Relaxed structures: P2/c YTaO4(010) on Pmn21 Ag3PSe4(010)

2 cells of YTaO4(010) on 1 of Ag3PSe4(010), with [101] along [001]; the film is strained by +3.4% and −2.2% in the plane and −0.5% along its normal. The learned potential PET-MAD placed the film on the substrate, for up to three pairs of terminations. DFT then relaxed up to 6 Å on each side of the interface, with the rest of the substrate held and the rest of the film rigid, and the same atoms of each slab alone.

The interface (24 Ag, 64 O, 8 P, 32 Se, 16 Ta and 16 Y atoms), relaxed in r2SCAN+rVV10:
160
Lattice="6.8173 0 0 0 7.9721 0 0 0 64" pbc="T T F"
Se 3.828 1.784 7.328
Se 3.832 6.195 7.327
Se 0.912 7.962 8.317
P 3.138 0.003 8.471
Ag 6.082 2.116 8.473
Ag 6.08 5.837 8.46
Ag 3.67 3.989 8.832
Se 0.799 3.983 9.36
Se 4.055 0.003 10.531
Ag 6.797 0 10.801
P 6.618 3.987 11.342
Se 4.387 3.985 11.364
Ag 3.01 1.806 12.095
Ag 3.01 6.166 12.095
Se 0.468 2.17 12.423
Se 0.468 5.802 12.423
Se 3.877 1.816 14.632
Se 3.877 6.157 14.632
Ag 6.419 2.18 14.96
Ag 6.419 5.792 14.96
Se 0.975 0 15.708
P 3.195 0 15.752
Ag 3.405 3.986 16.077
Se 0.72 3.986 16.452
Se 4.129 0 17.769
Ag 6.814 0 18.144
Se 4.384 3.986 18.513
P 6.604 3.986 18.469
Ag 3.01 1.806 19.261
Ag 3.01 6.166 19.261
Se 0.468 2.17 19.589
Se 0.468 5.802 19.589
Se 3.877 1.816 21.798
Se 3.877 6.157 21.798
Ag 6.419 2.18 22.125
Ag 6.419 5.792 22.125
Se 0.975 0 22.874
P 3.195 0 22.918
Ag 3.405 3.986 23.243
Se 0.72 3.986 23.618
Se 4.129 0 24.935
Ag 6.814 0 25.31
P 6.604 3.986 25.635
Se 4.384 3.986 25.679
Ag 3.01 1.806 26.427
Ag 3.01 6.166 26.427
Se 0.468 2.17 26.755
Se 0.468 5.802 26.755
Se 3.877 1.816 28.964
Se 3.877 6.157 28.964
Ag 6.419 2.18 29.291
Ag 6.419 5.792 29.291
Se 0.982 0 30.051
P 3.214 7.971 30.078
Ag 3.437 3.986 30.46
Se 0.693 3.99 30.814
Se 4.224 7.962 32.067
Ag 0.246 0.029 32.571
P 6.55 4.001 32.834
Se 4.321 3.983 32.911
Ag 2.733 1.845 33.061
Ag 2.731 6.114 33.1
Se 0.408 2.22 34.002
Se 0.372 5.799 33.993
O 5.812 0.067 35.922
O 5.301 3.951 35.933
O 2.486 4.08 35.904
O 1.896 7.952 35.889
Y 0.485 4.016 36.795
Y 3.858 0.023 36.908
Ta 0.45 0.027 37.052
Ta 3.883 4.012 37.079
O 0.486 1.915 37.74
O 0.443 6.11 37.743
O 3.85 2.112 37.76
O 3.893 5.911 37.764
O 2.1 0.142 38.562
O 2.219 3.892 38.568
O 5.526 4.133 38.582
O 5.646 7.883 38.573
Ta 2.158 2.023 39.212
Ta 5.588 6 39.218
Y 5.574 2.024 39.599
Y 2.172 6.001 39.6
O 3.521 1.625 40.421
O 0.804 2.413 40.428
O 0.126 5.614 40.432
O 4.224 6.4 40.425
O 5.94 0.434 41.314
O 5.214 3.608 41.31
O 2.531 4.42 41.314
O 1.805 7.594 41.31
Y 3.873 0.025 42.15
Y 0.465 4.011 42.15
Ta 0.464 0.026 42.554
Ta 3.873 4.012 42.554
O 3.82 2.133 43.248
O 0.412 6.119 43.248
O 0.511 1.907 43.251
O 3.92 5.893 43.251
O 2.116 0.141 43.922
O 2.22 3.898 43.922
O 5.525 4.127 43.922
O 5.629 7.884 43.922
Ta 2.167 2.019 44.618
Ta 5.576 6.005 44.618
Y 5.576 2.018 45.022
Y 2.167 6.004 45.022
O 3.509 1.612 45.858
O 0.826 2.426 45.859
O 0.101 5.598 45.858
O 4.234 6.412 45.859
O 5.94 0.434 46.717
O 5.214 3.608 46.714
O 2.531 4.42 46.717
O 1.805 7.594 46.714
Y 3.873 0.025 47.553
Y 0.465 4.011 47.553
Ta 0.464 0.026 47.958
Ta 3.873 4.012 47.958
O 0.511 1.907 48.654
O 3.82 2.133 48.652
O 3.92 5.893 48.654
O 0.412 6.119 48.652
O 2.116 0.141 49.325
O 2.22 3.898 49.325
O 5.525 4.127 49.325
O 5.629 7.884 49.325
Ta 2.167 2.019 50.022
Ta 5.576 6.005 50.022
Y 5.576 2.018 50.425
Y 2.167 6.004 50.425
O 3.509 1.612 51.262
O 0.826 2.426 51.263
O 0.101 5.598 51.262
O 4.234 6.412 51.263
O 5.919 0.423 52.148
O 5.233 3.616 52.148
O 2.51 4.409 52.148
O 1.824 7.602 52.148
Y 3.872 0.025 52.977
Y 0.464 4.011 52.977
Ta 0.462 0.025 53.357
Ta 3.871 4.011 53.357
O 0.513 1.896 54.007
O 3.811 2.144 54.004
O 3.922 5.882 54.007
O 0.402 6.13 54.004
O 2.144 0.135 54.835
O 2.177 3.904 54.83
O 5.553 4.121 54.835
O 5.586 7.89 54.83
Ta 2.16 2.02 55.54
Ta 5.568 6.006 55.54
Y 5.571 2.019 55.687
Y 2.162 6.005 55.687
O 3.607 1.966 56.67
O 0.715 2.073 56.673
O 0.198 5.952 56.67
O 4.123 6.059 56.673

The strained slab of P2/c YTaO4(010) alone (64 O, 16 Ta and 16 Y atoms), relaxed in r2SCAN+rVV10:
96
Lattice="6.8173 0 0 0 7.9721 0 0 0 34.56" pbc="T T F"
O 5.828 0.075 6.904
O 5.313 3.963 6.904
O 2.419 4.061 6.904
O 1.904 7.949 6.904
Y 3.866 0.025 7.876
Y 0.457 4.011 7.876
Ta 0.457 0.026 8.031
Ta 3.866 4.012 8.031
O 0.478 1.915 8.737
O 3.846 2.122 8.736
O 3.886 5.901 8.737
O 0.437 6.108 8.737
O 2.105 0.144 9.564
O 2.219 3.893 9.564
O 5.514 4.13 9.564
O 5.628 7.879 9.564
Ta 2.163 2.018 10.206
Ta 5.572 6.004 10.206
Y 5.572 2.019 10.588
Y 2.164 6.005 10.588
O 3.524 1.626 11.416
O 0.803 2.412 11.417
O 0.115 5.612 11.416
O 4.212 6.398 11.417
O 5.935 0.433 12.306
O 5.209 3.607 12.302
O 2.526 4.419 12.306
O 1.8 7.593 12.302
Y 3.868 0.024 13.142
Y 0.46 4.01 13.142
Ta 0.46 0.025 13.546
Ta 3.868 4.011 13.546
O 0.506 1.906 14.242
O 3.815 2.132 14.24
O 3.915 5.892 14.242
O 0.407 6.118 14.24
O 2.111 0.14 14.913
O 2.215 3.897 14.914
O 5.52 4.126 14.913
O 5.624 7.883 14.914
Ta 2.162 2.018 15.61
Ta 5.571 6.004 15.61
Y 5.571 2.017 16.014
Y 2.162 6.003 16.014
O 3.505 1.611 16.85
O 0.821 2.425 16.851
O 0.096 5.597 16.85
O 4.229 6.411 16.851
O 5.935 0.433 17.709
O 5.209 3.607 17.706
O 2.526 4.419 17.709
O 1.8 7.593 17.706
Y 3.868 0.024 18.545
Y 0.46 4.01 18.545
Ta 0.46 0.025 18.95
Ta 3.868 4.011 18.95
O 0.506 1.906 19.646
O 3.815 2.132 19.644
O 3.915 5.892 19.646
O 0.407 6.118 19.644
O 2.111 0.14 20.317
O 2.215 3.897 20.317
O 5.52 4.126 20.317
O 5.624 7.883 20.317
Ta 2.162 2.018 21.014
Ta 5.571 6.004 21.014
Y 5.571 2.017 21.417
Y 2.162 6.003 21.417
O 3.505 1.611 22.254
O 0.821 2.425 22.255
O 0.096 5.597 22.254
O 4.229 6.411 22.255
O 5.914 0.422 23.14
O 5.228 3.615 23.14
O 2.505 4.408 23.14
O 1.819 7.601 23.14
Y 3.868 0.024 23.969
Y 0.459 4.01 23.969
Ta 0.457 0.025 24.349
Ta 3.866 4.011 24.349
O 0.508 1.895 24.999
O 3.806 2.143 24.996
O 3.917 5.881 24.999
O 0.397 6.129 24.996
O 2.139 0.134 25.827
O 2.172 3.903 25.822
O 5.548 4.12 25.827
O 5.581 7.889 25.822
Ta 2.155 2.02 26.532
Ta 5.564 6.006 26.532
Y 5.566 2.018 26.679
Y 2.157 6.004 26.679
O 3.602 1.965 27.662
O 0.71 2.072 27.665
O 0.193 5.951 27.662
O 4.119 6.058 27.665
